Relaxed point defects in ScSiTe3 (P-1)

Each is one defect in a periodic cell, named by the atoms that it adds and removes. Nearby atoms may have rearranged, and its site needn't be the most stable one. Unless it was free, the lattice is the bulk crystal's, which may come from another functional.

Sc in place of one Te atom (Sc11Si10Te29, charge +3), relaxed in r2SCAN+rVV10:
50
Lattice="7.6601 4.5526 6.7973 10.2884 -6.4193 -0.0184 7.4675 8.2831 -6.7424" pbc="T T T"
Te 6.772 7.227 -5.256
Te 13.796 3.115 -5.124
Te 10.34 5.12 -5.096
Si 11.927 0.016 -3.859
Si 8.609 6.452 -3.738
Si 15.659 6.022 -3.562
Sc 16.26 3.016 -3.522
Sc 19.828 5.093 -3.444
Sc 5.446 5.296 -3.419
Sc 12.797 5.278 -3.428
Sc 12.962 9.39 -3.375
Sc 9.043 3.001 -3.172
Si 13.02 1.889 -3.061
Si 9.855 8.236 -2.971
Te 11.104 -1.204 -1.81
Te 14.952 1.118 -1.66
Te 4.288 3.222 -1.68
Te 22.206 5.122 -1.698
Te 7.857 5.188 -1.698
Te 7.809 0.956 -1.574
Te 18.529 3.174 -1.606
Te 11.516 3.287 -1.614
Te 18.938 7.345 -1.628
Te 11.774 7.372 -1.576
Te 15.387 9.541 -1.589
Sc 16.742 7.682 0.132
Te 21.084 3.171 1.518
Te 9.97 -3.212 1.58
Te 13.558 -1.093 1.617
Te 6.536 -1.042 1.617
Te 3.14 1.105 1.648
Te 13.948 3.134 1.554
Te 10.441 5.326 1.57
Te 17.393 1.157 1.685
Te 6.831 3.105 1.668
Te 17.473 5.332 1.666
Te 14.261 7.616 1.712
Te 10.219 1.074 1.762
Si 12.383 4.517 2.947
Si 15.513 -1.909 2.982
Sc 19.832 1.147 3.338
Sc 12.727 1.194 3.347
Sc 16.256 3.217 3.421
Sc 9.243 3.388 3.366
Si 9.369 -0.315 3.69
Si 16.663 -0.077 3.79
Si 13.536 6.314 3.838
Te 11.635 3.322 5.059
Te 15.056 1.278 5.19
Te 8.343 5.565 5.171

Sc in place of one Te atom (Sc11Si10Te29, charge +5), relaxed in r2SCAN+rVV10:
50
Lattice="7.6601 4.5526 6.7973 10.2884 -6.4193 -0.0184 7.4675 8.2831 -6.7424" pbc="T T T"
Te 13.718 3.252 -5.267
Te 10.199 5.176 -5.212
Te 16.806 0.911 -5.092
Si 8.623 6.601 -3.891
Si 15.828 6.573 -3.804
Si 12.089 -0.206 -3.74
Si 12.241 2.06 -3.683
Sc 5.589 4.99 -3.706
Sc 16.21 3.378 -3.585
Sc 12.621 5.361 -3.487
Sc 9.131 3.081 -3.4
Sc 19.749 5.233 -3.332
Sc 12.93 9.377 -3.24
Si 9.765 8.36 -2.944
Te 7.913 5.268 -1.797
Te 15.04 5.251 -1.768
Te 11.149 -1.322 -1.741
Te 11.469 3.238 -1.659
Te 4.347 3.29 -1.653
Te 7.916 1.095 -1.597
Te 18.384 3.276 -1.624
Te 22.126 5.154 -1.595
Te 11.652 7.412 -1.565
Te 18.976 7.535 -1.625
Te 15.389 9.729 -1.583
Sc 16.093 -1.21 0.136
Te 9.989 -3.031 1.495
Te 21.099 3.009 1.473
Te 13.654 -0.967 1.627
Te 6.415 -0.898 1.565
Te 14.059 3.253 1.6
Te 10.502 5.344 1.574
Te 17.86 5.518 1.617
Te 14.414 7.519 1.592
Te 17.364 1.112 1.664
Te 3.118 1.276 1.723
Te 10.351 1.313 1.724
Te 6.855 3.183 1.754
Si 12.441 4.601 2.994
Si 15.521 -1.85 3.19
Sc 19.838 1.033 3.328
Sc 12.734 1.327 3.447
Sc 16.369 3.445 3.407
Sc 9.333 3.408 3.477
Si 9.538 0.081 3.789
Si 13.671 6.404 3.763
Si 16.672 0.011 3.92
Te 11.708 3.45 5.134
Te 18.656 -0.812 5.231
Te 15.128 1.493 5.206

Sc in place of one Te atom (Sc11Si10Te29, charge -1, atomic moments summing to 1.2 μB), loosely relaxed in r2SCAN+rVV10:
50
Lattice="7.6601 4.5526 6.7973 10.2884 -6.4193 -0.0184 7.4675 8.2831 -6.7424" pbc="T T T"
Te 17.024 1.011 -5.211
Te 10.26 5.14 -5.219
Te 13.678 3.002 -5.05
Si 16.166 5.999 -4.198
Si 8.698 6.537 -3.85
Sc 12.706 5.301 -3.488
Sc 9.072 3.103 -3.399
Sc 5.496 5.324 -3.393
Sc 16.021 3.072 -3.264
Si 12.832 1.699 -3.007
Si 9.787 8.389 -3.043
Si 5.912 1.901 -2.902
Te 7.957 5.332 -1.762
Te 15.13 5.333 -1.834
Te 15.42 9.43 -1.831
Te 22.346 5.111 -1.73
Te 11.758 7.521 -1.744
Te 14.817 1.013 -1.589
Te 4.347 3.343 -1.555
Te 11.446 3.307 -1.645
Te 18.51 3.324 -1.643
Te 7.901 1.162 -1.521
Te 18.885 7.451 -1.542
Te 10.95 -1.716 -0.863
Sc 9.933 -4.029 0.704
Te 6.555 -1.072 1.484
Te 6.887 3.256 1.549
Te 2.936 1.407 1.601
Te 21.15 3.245 1.566
Te 17.496 5.461 1.599
Te 13.647 -0.943 1.698
Te 10.48 1.23 1.712
Te 17.487 1.323 1.807
Te 10.504 5.475 1.771
Te 14.259 7.663 1.766
Te 14.153 3.206 1.931
Si 15.607 -1.848 2.985
Si 19.355 4.394 2.95
Si 12.432 4.591 3.129
Sc 5.616 1.13 3.178
Sc 9.274 3.287 3.342
Sc 12.456 -2.915 3.478
Si 9.548 -0.313 3.538
Sc 12.745 1.214 3.557
Sc 19.829 1.553 3.597
Sc 16.76 3.471 3.721
Si 16.728 -0.009 3.792
Te 8.394 5.492 5.117
Te 11.597 3.346 5.182
Te 15.214 1.229 5.377

Sc in place of one Te atom (Sc11Si10Te29, charge -3), loosely relaxed in r2SCAN+rVV10:
50
Lattice="7.6601 4.5526 6.7973 10.2884 -6.4193 -0.0184 7.4675 8.2831 -6.7424" pbc="T T T"
Te 17.042 1.008 -5.197
Te 10.275 5.154 -5.195
Te 13.733 3.035 -5.026
Si 16.792 5.701 -4.155
Si 8.711 6.537 -3.824
Sc 12.822 5.42 -3.535
Sc 9.102 3.106 -3.403
Sc 5.508 5.339 -3.387
Sc 16.112 3.12 -3.219
Sc 19.589 5.35 -3.247
Si 12.852 1.711 -3.03
Si 9.767 8.384 -2.959
Te 15.228 5.356 -1.858
Te 22.216 5.139 -1.753
Te 7.955 5.301 -1.753
Te 15.4 9.47 -1.845
Te 11.482 3.34 -1.683
Te 11.771 7.529 -1.706
Te 14.814 0.994 -1.595
Te 4.34 3.32 -1.572
Te 7.906 1.153 -1.539
Te 18.514 3.194 -1.458
Te 18.869 7.545 -1.508
Te 10.958 -1.758 -0.916
Sc 10.146 -4.113 0.745
Te 6.37 -0.889 1.478
Te 2.779 1.422 1.642
Te 6.833 3.305 1.561
Te 21.165 3.266 1.578
Te 17.515 5.476 1.582
Te 13.562 -0.978 1.706
Te 10.439 1.223 1.697
Te 17.481 1.298 1.781
Te 10.508 5.48 1.751
Te 14.275 7.668 1.762
Te 14.146 3.204 1.902
Si 15.526 -1.824 3.005
Si 19.355 4.403 2.957
Si 12.432 4.586 3.106
Sc 5.593 1.152 3.186
Sc 9.248 3.27 3.32
Si 9.497 -0.394 3.5
Sc 12.706 1.191 3.523
Sc 19.825 1.546 3.567
Sc 16.763 3.447 3.696
Si 16.673 0.016 3.79
Si 13.578 6.444 3.875
Te 8.358 5.473 5.06
Te 11.582 3.361 5.15
Te 15.174 1.287 5.348

Sc in place of one Te atom (Sc11Si10Te29, charge +2, atomic moments summing to 0.7 μB), loosely relaxed in r2SCAN+rVV10:
50
Lattice="7.6601 4.5526 6.7973 10.2884 -6.4193 -0.0184 7.4675 8.2831 -6.7424" pbc="T T T"
Te 10.374 5.182 -5.155
Te 6.775 7.216 -5.248
Te 13.792 3.102 -5.137
Si 11.934 0.011 -3.839
Si 8.621 6.427 -3.744
Si 15.662 6.03 -3.555
Sc 16.253 3.013 -3.535
Sc 9.024 3.033 -3.351
Sc 19.817 5.114 -3.431
Sc 5.483 5.271 -3.407
Sc 12.772 5.258 -3.447
Sc 12.978 9.38 -3.37
Si 13.019 1.897 -3.052
Si 9.841 8.235 -2.988
Te 11.116 -1.213 -1.786
Te 14.966 1.13 -1.662
Te 4.286 3.218 -1.666
Te 22.201 5.114 -1.697
Te 7.881 5.181 -1.692
Te 7.82 0.989 -1.592
Te 18.525 3.18 -1.612
Te 11.489 3.284 -1.638
Te 18.941 7.349 -1.609
Te 11.763 7.374 -1.593
Te 15.386 9.547 -1.592
Sc 16.701 7.653 0.208
Te 21.097 3.171 1.543
Te 9.967 -3.213 1.581
Te 13.571 -1.085 1.624
Te 6.542 -1.043 1.619
Te 13.947 3.134 1.576
Te 10.439 5.323 1.582
Te 3.147 1.128 1.654
Te 17.389 1.16 1.705
Te 6.826 3.109 1.657
Te 17.514 5.274 1.652
Te 14.159 7.604 1.669
Te 10.22 1.066 1.772
Si 15.519 -1.913 2.992
Si 12.384 4.526 2.964
Sc 19.838 1.148 3.345
Sc 12.716 1.184 3.365
Sc 16.266 3.25 3.435
Sc 9.234 3.368 3.369
Si 9.387 -0.316 3.729
Si 16.662 -0.078 3.799
Si 13.547 6.329 3.835
Te 11.629 3.32 5.067
Te 15.059 1.285 5.194
Te 8.345 5.559 5.173

Sc in place of one Te atom (Sc11Si10Te29, charge +4, atomic moments summing to 0.6 μB), relaxed in r2SCAN+rVV10:
50
Lattice="7.6601 4.5526 6.7973 10.2884 -6.4193 -0.0184 7.4675 8.2831 -6.7424" pbc="T T T"
Te 13.713 3.235 -5.253
Te 10.194 5.17 -5.202
Te 16.796 0.903 -5.04
Si 12.069 -0.214 -3.755
Si 8.593 6.543 -3.842
Si 15.821 6.57 -3.812
Si 12.248 2.045 -3.655
Sc 16.213 3.364 -3.558
Sc 5.596 5.043 -3.496
Sc 12.617 5.358 -3.479
Sc 9.122 3.097 -3.377
Sc 19.762 5.241 -3.343
Sc 12.949 9.421 -3.299
Si 9.76 8.33 -2.964
Te 15.041 5.267 -1.763
Te 11.152 -1.314 -1.732
Te 8.055 5.215 -1.697
Te 7.916 1.079 -1.588
Te 4.312 3.176 -1.61
Te 11.506 3.231 -1.644
Te 18.41 3.276 -1.626
Te 22.148 5.178 -1.635
Te 11.683 7.447 -1.595
Te 18.955 7.53 -1.628
Te 15.38 9.735 -1.599
Sc 16.012 -1.1 -0.037
Te 9.979 -3.051 1.502
Te 6.409 -0.912 1.549
Te 21.158 3.022 1.522
Te 13.617 -0.954 1.621
Te 14.064 3.241 1.6
Te 10.515 5.355 1.57
Te 17.837 5.484 1.624
Te 17.375 1.143 1.666
Te 3.103 1.267 1.709
Te 10.349 1.304 1.711
Te 6.84 3.231 1.667
Te 14.41 7.585 1.665
Si 12.449 4.596 2.987
Si 15.525 -1.845 3.115
Sc 19.858 1.05 3.334
Sc 12.732 1.317 3.44
Sc 9.297 3.411 3.431
Sc 16.389 3.444 3.402
Si 9.528 0.083 3.776
Si 13.667 6.395 3.782
Si 16.666 0.005 3.886
Te 11.679 3.437 5.109
Te 18.642 -0.821 5.209
Te 15.126 1.475 5.191

Sc in place of one Te atom (Sc11Si10Te29, charge -2, atomic moments summing to 0.6 μB), loosely relaxed in r2SCAN+rVV10:
50
Lattice="7.6601 4.5526 6.7973 10.2884 -6.4193 -0.0184 7.4675 8.2831 -6.7424" pbc="T T T"
Te 17.033 0.993 -5.215
Te 10.267 5.135 -5.206
Te 13.708 2.997 -5.029
Si 16.425 5.891 -4.229
Si 8.708 6.535 -3.842
Sc 12.774 5.357 -3.527
Sc 9.094 3.106 -3.392
Sc 5.503 5.338 -3.383
Sc 16.122 3.132 -3.288
Sc 19.718 5.339 -3.267
Si 12.842 1.704 -3.004
Si 9.785 8.385 -3.011
Si 5.914 1.903 -2.901
Te 15.221 5.365 -1.879
Te 15.406 9.429 -1.873
Te 22.245 5.097 -1.762
Te 7.96 5.318 -1.756
Te 11.469 3.332 -1.652
Te 11.769 7.514 -1.739
Te 14.845 1.043 -1.606
Te 4.339 3.342 -1.558
Te 7.904 1.163 -1.521
Te 18.524 3.236 -1.535
Te 18.884 7.489 -1.511
Te 10.951 -1.72 -0.878
Sc 10.046 -4.05 0.716
Te 6.459 -0.994 1.477
Te 2.822 1.415 1.596
Te 6.86 3.287 1.551
Te 21.155 3.254 1.59
Te 17.507 5.463 1.602
Te 13.59 -0.959 1.713
Te 10.484 1.244 1.712
Te 17.469 1.307 1.814
Te 10.508 5.482 1.766
Te 14.266 7.669 1.774
Te 14.152 3.212 1.935
Si 15.549 -1.856 2.996
Si 19.351 4.395 2.976
Sc 5.596 1.121 3.147
Si 12.428 4.594 3.133
Sc 9.255 3.281 3.329
Si 9.563 -0.35 3.522
Sc 12.739 1.206 3.561
Sc 19.822 1.547 3.59
Sc 16.751 3.465 3.716
Si 16.681 -0.018 3.798
Te 8.37 5.481 5.087
Te 11.583 3.352 5.176
Te 15.21 1.248 5.393

Si in place of one Sc atom (Sc9Si11Te30, charge +1), relaxed in r2SCAN+rVV10:
50
Lattice="7.6601 4.5526 6.7973 10.2884 -6.4193 -0.0184 7.4675 8.2831 -6.7424" pbc="T T T"
Te 10.313 5.046 -5.18
Te 17.077 0.937 -5.097
Te 13.981 3.06 -4.958
Si 11.865 0.007 -3.773
Si 8.744 6.412 -3.763
Si 15.877 6.453 -3.751
Sc 9.055 3.023 -3.376
Si 16.303 2.975 -3.378
Sc 5.515 5.171 -3.402
Sc 12.667 5.248 -3.374
Si 12.998 1.844 -2.961
Si 9.895 8.256 -2.982
Te 15.215 5.008 -1.783
Te 11.104 -1.227 -1.697
Te 15.07 1.148 -1.69
Te 18.477 3.182 -1.698
Te 7.948 5.194 -1.704
Te 22.224 5.213 -1.676
Te 7.811 1.036 -1.6
Te 4.283 3.235 -1.602
Te 11.417 3.234 -1.595
Te 18.974 7.452 -1.56
Te 11.81 7.456 -1.549
Te 15.411 9.644 -1.543
Te 6.463 -1.021 1.621
Te 13.606 -1.009 1.575
Te 6.841 3.193 1.62
Te 13.974 3.197 1.619
Te 21.088 3.188 1.616
Te 10.442 5.382 1.621
Te 17.604 5.379 1.623
Te 9.931 -3.36 1.687
Te 3.176 1.22 1.7
Te 10.293 1.212 1.735
Te 17.436 1.211 1.724
Te 14.296 7.623 1.709
Si 15.539 -1.849 2.971
Si 12.386 4.574 2.995
Sc 12.409 -2.985 3.353
Sc 5.588 1.197 3.398
Sc 12.733 1.207 3.412
Sc 19.843 1.158 3.406
Sc 9.206 3.378 3.402
Sc 16.346 3.373 3.399
Si 9.551 -0.008 3.828
Si 16.671 -0.013 3.805
Si 13.534 6.404 3.815
Te 11.626 3.353 5.082
Te 18.61 -0.841 5.181
Te 15.098 1.368 5.188

Si in place of one Te atom (Sc10Si11Te29, charge +2), loosely relaxed in r2SCAN+rVV10:
50
Lattice="7.6601 4.5526 6.7973 10.2884 -6.4193 -0.0184 7.4675 8.2831 -6.7424" pbc="T T T"
Te 10.204 4.925 -5.34
Te 6.81 7.084 -5.246
Te 14.066 3.231 -4.887
Sc 12.498 5.686 -3.879
Si 8.775 6.373 -3.83
Si 15.576 6.449 -3.8
Si 11.871 0.075 -3.67
Sc 8.859 2.964 -3.592
Sc 16.651 2.667 -3.323
Sc 5.56 5.138 -3.347
Sc 19.81 5.283 -3.298
Si 9.898 8.248 -3.024
Si 13.197 1.839 -2.912
Si 14.802 4.501 -2.607
Te 8.097 5.085 -1.767
Te 11.903 7.495 -1.679
Te 11.117 -1.184 -1.629
Te 15.103 0.909 -1.559
Te 7.911 1.094 -1.644
Te 12.358 3.868 -1.61
Te 22.215 5.254 -1.622
Te 18.734 3.147 -1.457
Te 4.309 3.21 -1.544
Te 18.807 7.378 -1.5
Te 15.315 9.675 -1.54
Te 6.504 -0.72 1.37
Te 6.823 3.309 1.63
Te 17.64 5.333 1.634
Te 13.545 -1.002 1.677
Te 3.091 1.309 1.697
Te 13.967 3.116 1.747
Te 21.126 3.264 1.724
Te 10.446 5.369 1.675
Te 14.163 7.517 1.664
Te 9.888 -3.232 1.775
Te 17.459 1.212 1.782
Te 10.226 1.147 1.853
Si 15.509 -1.79 3.034
Si 12.365 4.518 3.071
Sc 5.568 1.359 3.352
Sc 12.672 1.154 3.53
Sc 19.867 1.169 3.47
Sc 16.348 3.325 3.455
Sc 9.17 3.388 3.456
Si 9.363 -0.106 3.892
Si 16.676 0.009 3.878
Si 13.512 6.36 3.858
Te 11.566 3.33 5.157
Te 18.609 -0.806 5.254
Te 15.083 1.371 5.266

Si in place of one Te atom (Sc10Si11Te29, charge +4), relaxed in r2SCAN+rVV10:
50
Lattice="7.6601 4.5526 6.7973 10.2884 -6.4193 -0.0184 7.4675 8.2831 -6.7424" pbc="T T T"
Te 10.351 5.01 -5.206
Te 13.819 3.047 -5.067
Te 6.771 7.227 -5.138
Si 8.747 6.37 -3.82
Si 15.751 6.576 -3.586
Sc 9.055 2.972 -3.428
Sc 5.527 5.101 -3.431
Sc 12.638 5.149 -3.37
Sc 16.044 2.736 -3.269
Sc 13.084 9.426 -3.332
Si 12.965 1.776 -3.009
Si 9.915 8.209 -3.037
Te 11.113 -1.274 -1.776
Te 18.554 3.276 -1.798
Te 7.965 5.147 -1.758
Te 15.151 5.136 -1.685
Te 18.875 7.461 -1.663
Te 14.856 0.866 -1.575
Te 7.818 0.987 -1.643
Te 4.283 3.155 -1.649
Te 11.414 3.167 -1.618
Te 22.256 5.203 -1.611
Te 11.832 7.416 -1.595
Te 15.319 9.881 -1.35
Te 13.983 3.149 1.542
Te 21.113 3.13 1.534
Te 17.585 5.334 1.541
Te 6.528 -1.086 1.568
Te 13.586 -1.071 1.59
Te 3.276 1.164 1.637
Te 6.856 3.151 1.624
Te 10.406 5.273 1.56
Te 10.323 1.054 1.679
Te 17.436 1.177 1.655
Te 14.303 7.566 1.67
Si 10.624 -1.388 2.525
Si 12.393 4.537 2.924
Si 19.519 4.501 2.914
Si 15.58 -1.91 3.018
Sc 19.881 1.166 3.317
Sc 16.371 3.377 3.334
Sc 12.635 -3.215 3.366
Sc 12.884 1.306 3.413
Sc 9.151 3.564 3.502
Si 16.678 0.005 3.747
Si 13.549 6.352 3.766
Si 9.359 0.265 4.018
Te 11.637 3.332 5.043
Te 18.59 -0.737 5.229
Te 15.142 1.354 5.202

Si in place of one Te atom (Sc10Si11Te29, charge -2), relaxed in r2SCAN+rVV10:
50
Lattice="7.6601 4.5526 6.7973 10.2884 -6.4193 -0.0184 7.4675 8.2831 -6.7424" pbc="T T T"
Te 17.096 0.873 -5.131
Te 13.756 3.028 -5.131
Te 10.374 5.077 -5.096
Si 11.899 0.059 -3.774
Si 8.762 6.462 -3.767
Si 15.752 6.206 -3.51
Sc 9.111 3.09 -3.372
Sc 19.787 5.205 -3.373
Sc 5.578 5.289 -3.405
Sc 16.133 3.227 -3.33
Sc 12.911 5.241 -3.322
Sc 13.07 9.395 -3.339
Si 13.052 1.905 -2.987
Si 9.892 8.28 -2.886
Te 11.121 -1.218 -1.716
Si 15.013 5.014 -1.725
Te 7.973 5.212 -1.69
Te 22.254 5.182 -1.693
Te 7.823 1.041 -1.613
Te 14.957 1.021 -1.616
Te 4.313 3.222 -1.623
Te 11.44 3.213 -1.587
Te 18.544 3.251 -1.582
Te 11.864 7.421 -1.561
Te 18.965 7.437 -1.569
Te 15.442 9.634 -1.554
Te 10.004 -3.161 1.613
Te 6.542 -1.006 1.627
Te 13.625 -1.048 1.608
Te 6.854 3.185 1.632
Te 13.983 3.172 1.623
Te 21.123 3.202 1.632
Te 10.463 5.365 1.64
Te 17.6 5.386 1.633
Te 3.18 1.198 1.74
Te 17.462 1.215 1.724
Te 14.332 7.635 1.735
Te 10.284 1.143 1.77
Si 15.554 -1.867 2.993
Si 12.412 4.551 3.008
Sc 12.72 1.144 3.408
Sc 19.887 1.181 3.404
Sc 9.215 3.324 3.41
Sc 16.362 3.386 3.395
Si 9.467 -0.169 3.822
Si 16.693 -0.027 3.796
Si 13.554 6.399 3.79
Te 11.648 3.327 5.086
Te 15.114 1.357 5.173
Te 8.351 5.581 5.186

Si in place of one Te atom (Sc10Si11Te29, charge +1, atomic moments summing to 0.5 μB), relaxed in r2SCAN+rVV10:
50
Lattice="7.6601 4.5526 6.7973 10.2884 -6.4193 -0.0184 7.4675 8.2831 -6.7424" pbc="T T T"
Te 10.275 5.024 -5.254
Te 6.839 7.113 -5.225
Te 14.042 3.297 -4.714
Si 15.649 6.46 -3.893
Si 11.904 0.037 -3.779
Si 8.78 6.406 -3.767
Sc 12.494 5.507 -3.493
Sc 9.099 3.029 -3.369
Sc 5.571 5.148 -3.353
Sc 16.619 2.677 -3.283
Si 13.041 1.83 -2.864
Si 9.915 8.267 -2.949
Si 14.945 4.65 -2.529
Te 11.132 -1.196 -1.706
Te 8.016 5.19 -1.685
Te 15.003 0.936 -1.55
Te 7.878 1.046 -1.606
Te 4.322 3.189 -1.582
Te 11.496 3.345 -1.598
Te 22.243 5.271 -1.647
Te 18.834 7.432 -1.561
Te 15.374 9.676 -1.576
Te 11.884 7.52 -1.538
Te 18.722 3.217 -1.448
Te 6.345 -0.85 1.451
Te 13.574 -1.014 1.635
Te 13.97 3.162 1.625
Te 6.831 3.258 1.616
Te 10.469 5.394 1.634
Te 17.629 5.387 1.625
Te 9.953 -3.264 1.705
Te 17.469 1.222 1.737
Te 3.107 1.278 1.727
Te 21.168 3.213 1.663
Te 14.336 7.582 1.731
Te 10.25 1.177 1.755
Si 15.539 -1.797 3
Si 12.402 4.551 3.005
Sc 12.36 -2.986 3.422
Sc 12.697 1.187 3.435
Sc 19.883 1.177 3.424
Sc 5.575 1.293 3.376
Sc 9.201 3.387 3.397
Sc 16.351 3.363 3.4
Si 9.404 -0.078 3.793
Si 16.691 0.019 3.83
Si 13.568 6.368 3.823
Te 11.604 3.345 5.087
Te 18.627 -0.812 5.201
Te 15.086 1.379 5.205

Si in place of one Te atom (Sc10Si11Te29, charge +3, atomic moments summing to 0.6 μB), loosely relaxed in r2SCAN+rVV10:
50
Lattice="7.6601 4.5526 6.7973 10.2884 -6.4193 -0.0184 7.4675 8.2831 -6.7424" pbc="T T T"
Te 17.048 0.85 -5.155
Te 10.327 5.019 -5.207
Te 13.803 3.058 -5.071
Si 8.737 6.4 -3.827
Si 15.71 6.568 -3.56
Sc 9.046 2.986 -3.43
Sc 5.53 5.133 -3.435
Sc 12.623 5.166 -3.372
Sc 16.026 2.781 -3.252
Sc 13.118 9.408 -3.323
Si 9.911 8.24 -3.06
Si 12.953 1.796 -3.011
Te 11.111 -1.264 -1.773
Te 18.558 3.324 -1.848
Te 7.967 5.175 -1.761
Te 15.081 5.108 -1.658
Te 18.83 7.422 -1.683
Te 14.843 0.884 -1.58
Te 7.819 0.989 -1.649
Te 4.306 3.175 -1.648
Te 11.39 3.172 -1.617
Te 22.277 5.218 -1.641
Te 11.802 7.425 -1.597
Te 15.322 9.949 -1.318
Te 21.114 3.157 1.541
Te 17.572 5.335 1.55
Te 6.484 -1.088 1.568
Te 13.725 -1.046 1.592
Te 3.301 1.164 1.616
Te 6.917 3.123 1.625
Te 13.969 3.134 1.551
Te 10.422 5.283 1.577
Te 10.3 0.928 1.713
Te 17.464 1.185 1.665
Te 14.292 7.583 1.668
Si 10.547 -1.575 2.519
Si 12.402 4.533 2.936
Si 19.511 4.517 2.922
Si 15.659 -1.9 3.008
Sc 12.674 -3.162 3.28
Sc 19.899 1.176 3.324
Sc 16.361 3.362 3.337
Sc 12.859 1.231 3.401
Sc 9.169 3.545 3.514
Si 16.733 0.001 3.77
Si 13.55 6.36 3.762
Si 9.259 0.204 4.045
Te 11.655 3.304 5.037
Te 18.652 -0.716 5.246
Te 15.147 1.332 5.194

Si in place of one Te atom (Sc10Si11Te29, charge -1, atomic moments summing to 0.5 μB), relaxed in r2SCAN+rVV10:
50
Lattice="7.6601 4.5526 6.7973 10.2884 -6.4193 -0.0184 7.4675 8.2831 -6.7424" pbc="T T T"
Te 17.115 0.868 -5.136
Te 10.351 5.087 -5.117
Te 13.809 3.104 -5.038
Si 11.894 0.039 -3.789
Si 8.758 6.454 -3.75
Si 15.756 6.221 -3.606
Sc 9.101 3.078 -3.369
Sc 19.819 5.223 -3.363
Sc 5.573 5.273 -3.394
Sc 16.234 3.159 -3.331
Sc 12.793 5.306 -3.34
Sc 13.076 9.429 -3.336
Si 13.037 1.873 -2.969
Si 9.894 8.281 -2.9
Si 14.99 5.001 -1.779
Te 11.123 -1.216 -1.721
Te 7.972 5.201 -1.684
Te 22.262 5.196 -1.679
Te 7.828 1.039 -1.62
Te 14.968 1.028 -1.609
Te 4.314 3.222 -1.625
Te 11.443 3.223 -1.589
Te 18.581 3.253 -1.556
Te 18.96 7.43 -1.55
Te 11.852 7.453 -1.537
Te 15.434 9.629 -1.538
Te 10.016 -3.183 1.602
Te 6.519 -1.001 1.601
Te 13.624 -1.048 1.608
Te 6.856 3.184 1.634
Te 13.976 3.159 1.62
Te 21.135 3.202 1.628
Te 10.452 5.354 1.635
Te 17.599 5.391 1.632
Te 3.182 1.207 1.738
Te 17.461 1.211 1.718
Te 14.33 7.634 1.722
Te 10.258 1.107 1.791
Si 15.559 -1.86 2.993
Si 12.408 4.551 2.998
Sc 12.72 1.143 3.412
Sc 19.885 1.177 3.399
Sc 9.214 3.326 3.416
Sc 16.356 3.375 3.392
Si 16.698 -0.022 3.798
Si 13.554 6.396 3.785
Si 9.459 -0.176 3.852
Te 11.649 3.329 5.081
Te 15.112 1.355 5.175
Te 8.353 5.581 5.189

Te in place of one Sc atom (Sc9Si10Te31, charge +1), relaxed in r2SCAN+rVV10:
50
Lattice="7.6601 4.5526 6.7973 10.2884 -6.4193 -0.0184 7.4675 8.2831 -6.7424" pbc="T T T"
Te 10.322 5.046 -5.156
Te 6.827 7.16 -5.188
Te 13.757 3.071 -5.038
Si 11.827 -0.004 -3.793
Si 8.755 6.396 -3.734
Si 15.859 6.5 -3.735
Sc 9.053 3.023 -3.377
Te 16.324 2.976 -3.378
Sc 5.502 5.14 -3.391
Sc 12.667 5.249 -3.364
Si 12.936 1.837 -2.975
Si 9.91 8.254 -2.981
Te 11.096 -1.235 -1.707
Te 7.937 5.178 -1.691
Te 15.099 5.209 -1.673
Te 22.262 5.216 -1.677
Te 7.811 1.025 -1.611
Te 14.917 0.985 -1.626
Te 4.291 3.194 -1.612
Te 11.393 3.227 -1.579
Te 18.667 3.236 -1.556
Te 11.822 7.454 -1.56
Te 18.978 7.462 -1.565
Te 15.414 9.65 -1.532
Te 10.016 -3.154 1.612
Te 6.46 -1.014 1.605
Te 13.649 -1 1.584
Te 6.858 3.187 1.622
Te 13.978 3.185 1.598
Te 21.083 3.184 1.621
Te 10.443 5.378 1.616
Te 17.566 5.372 1.605
Te 3.176 1.226 1.705
Te 10.308 1.222 1.73
Te 17.443 1.203 1.721
Te 14.302 7.615 1.686
Si 15.576 -1.845 2.978
Si 12.392 4.561 2.977
Sc 12.441 -2.968 3.353
Sc 5.601 1.185 3.399
Sc 12.743 1.205 3.403
Sc 19.844 1.151 3.405
Sc 9.217 3.382 3.406
Sc 16.34 3.364 3.392
Si 9.562 0.018 3.829
Si 16.692 -0.009 3.815
Si 13.546 6.387 3.788
Te 11.644 3.352 5.078
Te 15.1 1.363 5.186
Te 8.337 5.579 5.214

Te in place of one Sc atom (Sc9Si10Te31, charge -1), loosely relaxed in r2SCAN+rVV10:
50
Lattice="7.6601 4.5526 6.7973 10.2884 -6.4193 -0.0184 7.4675 8.2831 -6.7424" pbc="T T T"
Te 6.66 6.821 -5.47
Te 10.317 5.108 -5.099
Te 13.8 3.159 -5.027
Si 8.577 6.466 -3.874
Si 11.897 0.047 -3.781
Si 15.801 6.455 -3.67
Sc 5.524 5.122 -3.489
Sc 9.076 3.075 -3.369
Te 16.667 2.892 -3.265
Sc 12.714 5.267 -3.336
Sc 13.023 9.434 -3.312
Si 13.059 1.892 -3.011
Si 9.709 8.318 -2.971
Te 11.129 -1.23 -1.72
Te 15.006 0.949 -1.675
Te 7.917 5.217 -1.749
Te 22.261 5.241 -1.679
Te 7.836 1.02 -1.595
Te 4.288 3.157 -1.627
Te 11.435 3.186 -1.59
Te 14.942 5.442 -1.562
Te 11.676 7.448 -1.634
Te 18.943 7.506 -1.564
Te 15.434 9.66 -1.552
Te 18.721 3.425 -1.389
Te 6.463 -0.989 1.607
Te 13.671 -0.996 1.587
Te 21.055 3.149 1.605
Te 6.842 3.163 1.625
Te 13.996 3.163 1.608
Te 10.459 5.356 1.632
Te 17.597 5.401 1.648
Te 10.011 -3.169 1.688
Te 10.345 1.215 1.678
Te 17.455 1.206 1.719
Te 3.119 1.276 1.743
Te 14.316 7.498 1.719
Si 15.587 -1.848 2.983
Si 12.396 4.514 2.999
Sc 12.409 -2.925 3.382
Sc 19.864 1.138 3.413
Sc 12.74 1.178 3.401
Sc 9.21 3.316 3.405
Sc 16.365 3.374 3.396
Si 9.538 0.014 3.761
Si 16.713 -0.016 3.808
Si 13.552 6.331 3.809
Te 11.629 3.303 5.086
Te 15.123 1.36 5.18
Te 8.344 5.57 5.215
